Relaxed crystal structures

NiRhSb (P4/nmm), relaxed in r2SCAN:
{"group": "P4/nmm", "origin": 2, "cell": {"a": 3.753, "c": 6.506}, "sites": [["Ni", "2a", 0.75, 0.25, 0], ["Rh", "2c", 0.25, 0.25, 0.3507], ["Sb", "2c", 0.25, 0.25, 0.7431]]}

NiCuSb (P63/mmc), relaxed in r2SCAN:
{"group": "P6_3/mmc", "cell": {"a": 4.375, "c": 5.449}, "sites": [["Ni", "2a", 0, 0, 0], ["Sb", "2c", "1/3", "2/3", 0.25], ["Cu", "2d", "1/3", "2/3", 0.75]]}

NiCuSb (P4/nmm), relaxed in r2SCAN:
{"group": "P4/nmm", "origin": 2, "cell": {"a": 3.957, "c": 5.889}, "sites": [["Ni", "2a", 0.75, 0.25, 0], ["Cu", "2c", 0.25, 0.25, 0.27], ["Sb", "2c", 0.25, 0.25, 0.7173]]}

NiCuZn (I4mm), relaxed in PBEsol:
{"group": "I4mm", "cell": {"a": 2.614, "c": 10.092}, "sites": [["Ni", "2a", 0, 0, 0], ["Cu", "2a", 0, 0, 0.3379], ["Zn", "2a", 0, 0, 0.6627]]}

NiCuZn (I4mm), relaxed in r2SCAN:
{"group": "I4mm", "cell": {"a": 2.638, "c": 10.003}, "sites": [["Ni", "2a", 0, 0, 0], ["Cu", "2a", 0, 0, 0.3378], ["Zn", "2a", 0, 0, 0.6624]]}

NiCuZn (P4mm), relaxed in r2SCAN:
{"group": "P4mm", "cell": {"a": 2.659, "c": 9.821}, "sites": [["Zn", "1a", 0, 0, 0], ["Ni", "1b", 0.5, 0.5, 0.1656], ["Zn", "1a", 0, 0, 0.3319], ["Ni", "1b", 0.5, 0.5, 0.4945], ["Cu", "1a", 0, 0, 0.6555], ["Cu", "1b", 0.5, 0.5, 0.822]]}

NiCuZn (Imm2), relaxed in PBEsol:
{"group": "Imm2", "cell": {"a": 2.584, "b": 3.499, "c": 7.611}, "sites": [["Ni", "2a", 0, 0, 0], ["Zn", "2a", 0, 0, 0.3358], ["Cu", "2a", 0, 0, 0.665]]}

NiCuZn (Pmm2), relaxed in r2SCAN:
{"group": "Pmm2", "cell": {"a": 2.62, "b": 3.391, "c": 7.807}, "sites": [["Zn", "1a", 0, 0, 0], ["Ni", "1d", 0.5, 0.5, 0.1658], ["Zn", "1a", 0, 0, 0.3365], ["Ni", "1d", 0.5, 0.5, 0.4989], ["Cu", "1a", 0, 0, 0.6619], ["Cu", "1d", 0.5, 0.5, 0.8263]]}

LiNiZn (Imm2), relaxed in PBEsol:
{"group": "Imm2", "cell": {"a": 2.547, "b": 3.667, "c": 7.557}, "sites": [["Ni", "2a", 0, 0, 0], ["Zn", "2a", 0, 0, 0.3464], ["Li", "2a", 0, 0, 0.6715]]}

LiNiZn (Cmmm), relaxed in r2SCAN:
{"group": "Cmmm", "cell": {"a": 12.799, "b": 4.108, "c": 2.746}, "sites": [["Li", "2a", 0, 0, 0], ["Li", "2c", 0.5, 0, 0.5], ["Ni", "4g", 0.335, 0, 0], ["Zn", "4h", 0.1722, 0, 0.5]]}

NiAuZn (P4mm), relaxed in r2SCAN:
{"group": "P4mm", "cell": {"a": 2.817, "c": 10.318}, "sites": [["Zn", "1a", 0, 0, 0], ["Ni", "1b", 0.5, 0.5, 0.1451], ["Zn", "1a", 0, 0, 0.2883], ["Ni", "1b", 0.5, 0.5, 0.427], ["Au", "1a", 0, 0, 0.5994], ["Au", "1b", 0.5, 0.5, 0.816]]}

NiCuGa (P4mm), relaxed in r2SCAN:
{"group": "P4mm", "cell": {"a": 2.873, "c": 8.605}, "sites": [["Ga", "1a", 0, 0, 0], ["Ni", "1b", 0.5, 0.5, 0.1682], ["Ga", "1a", 0, 0, 0.3389], ["Ni", "1b", 0.5, 0.5, 0.4935], ["Cu", "1a", 0, 0, 0.6605], ["Cu", "1b", 0.5, 0.5, 0.823]]}
